Relaxed crystal structures

NaSrFeH6 (F-43m), relaxed in r2SCAN:
{"group": "F-43m", "cell": {"a": 7.308}, "sites": [["Na", "4a", 0, 0, 0], ["Sr", "4b", 0.5, 0.5, 0.5], ["Fe", "4c", 0.25, 0.25, 0.25], ["H", "24g", 0.0326, 0.25, 0.25]]}

NaFeF3 (Pnma), relaxed in r2SCAN:
{"group": "Pnma", "cell": {"a": 5.622, "b": 7.914, "c": 5.408}, "sites": [["Na", "4c", 0.0574, 0.25, 0.9829], ["Fe", "4b", 0, 0, 0.5], ["F", "4c", 0.4439, 0.25, 0.1179], ["F", "8d", 0.2912, 0.063, 0.6865]]}

NaFeF4 (P21/c), relaxed in r2SCAN:
{"group": "P2_1/c", "cell": {"a": 5.864, "b": 4.918, "c": 5.634, "beta": 109.43}, "sites": [["Fe", "2a", 0, 0, 0], ["Na", "2d", 0.5, 0, 0.5], ["F", "4e", 0.8859, 0.2767, 0.1901], ["F", "4e", 0.3079, 0.1562, 0.1066]]}

Na2FeCuAs2 (Ibam), relaxed in r2SCAN:
{"group": "Ibam", "cell": {"a": 5.741, "b": 13.674, "c": 5.741}, "sites": [["Fe", "4a", 0, 0, 0.25], ["Cu", "4b", 0.5, 0, 0.25], ["As", "8j", 0.2389, 0.1026, 0], ["Na", "8j", 0.7346, 0.1735, 0]]}

NaFeS2 (Pna21), relaxed in r2SCAN:
{"group": "Pna2_1", "cell": {"a": 6.587, "b": 8.786, "c": 6.362}, "sites": [["Na", "4a", 0.4387, 0.1205, 0.49], ["Fe", "4a", 0.0661, 0.1259, 0.0176], ["S", "4a", 0.038, 0.0883, 0.3635], ["S", "4a", 0.3914, 0.1645, 0.9278]]}

NaFe2PN4 (Pmn21), relaxed in r2SCAN:
{"group": "Pmn2_1", "cell": {"a": 6.765, "b": 5.218, "c": 5.075}, "sites": [["Fe", "4b", 0.2491, 0.322, 0.995], ["Na", "2a", 0.5, 0.8185, 0.9808], ["P", "2a", 0, 0.8078, -0.0001], ["N", "4b", 0.1941, 0.6665, 0.8684], ["N", "2a", 0, 0.1197, 0.9467], ["N", "2a", 0.5, 0.2454, 0.8223]]}

NaFe2VN4 (Pmn21), relaxed in r2SCAN:
{"group": "Pmn2_1", "cell": {"a": 6.752, "b": 5.452, "c": 5.184}, "sites": [["Fe", "4b", 0.2461, 0.3296, 0.995], ["Na", "2a", 0.5, 0.8266, 0.9858], ["V", "2a", 0, 0.812, 0.0027], ["N", "4b", 0.2064, 0.654, 0.8601], ["N", "2a", 0, 0.1467, 0.9483], ["N", "2a", 0.5, 0.2392, 0.8488]]}

NaFeS2 (P41212), relaxed in r2SCAN:
{"group": "P4_12_12", "cell": {"a": 6.239, "c": 9.239}, "sites": [["Fe", "4a", 0.3215, 0.3215, 0], ["Na", "4a", 0.726, 0.726, 0], ["S", "8b", 0.2301, 0.172, 0.2112]]}

NaLiFe2S4 (P21), relaxed in r2SCAN:
{"group": "P2_1", "cell": {"a": 8.229, "b": 6.306, "c": 6.615, "beta": 89.54}, "sites": [["Na", "2a", 0.1351, 0.495, 0.4132], ["Li", "2a", 0.3888, 0.4989, 0.9244], ["Fe", "2a", 0.1283, 0.01, 0.0665], ["Fe", "2a", 0.3758, 0.0087, 0.5777], ["S", "2a", 0.1093, 0.3609, 0.02], ["S", "2a", 0.4156, 0.3584, 0.5818], ["S", "2a", 0.1552, 0.9388, 0.3955], ["S", "2a", 0.3517, 0.89, 0.8983]]}

CsNaFe2S4 (P21), relaxed in r2SCAN:
{"group": "P2_1", "cell": {"a": 9.079, "b": 6.778, "c": 6.596, "beta": 90.89}, "sites": [["Na", "2a", 0.0963, 0.473, 0.4654], ["Cs", "2a", 0.3408, 0.5238, 0.9433], ["Fe", "2a", 0.1236, -0.0194, 0.0585], ["Fe", "2a", 0.3774, 0.0031, 0.5428], ["S", "2a", 0.0137, 0.2679, 0.1185], ["S", "2a", 0.4153, 0.3175, 0.4459], ["S", "2a", 0.1902, 0.8582, 0.3647], ["S", "2a", 0.3129, 1.0326, 0.8635]]}
